Relaxed crystal structures

Y3SiN2 (Pmma), no spin, relaxed in r2SCAN:
{"group": "Pmma", "cell": {"a": 19.904, "b": 3.551, "c": 5.994}, "sites": [["Y", "2a", 0, 0, 0], ["Y", "2d", 0, 0.5, 0.5], ["Y", "4i", 0.1329, 0, 0.3354], ["Y", "4j", 0.1408, 0.5, 0.8418], ["Si", "2e", 0.25, 0, 0.0429], ["Si", "2f", 0.25, 0.5, 0.3292], ["N", "4i", 0.5749, 0, 0.3295], ["N", "4j", 0.5708, 0.5, 0.837]]}
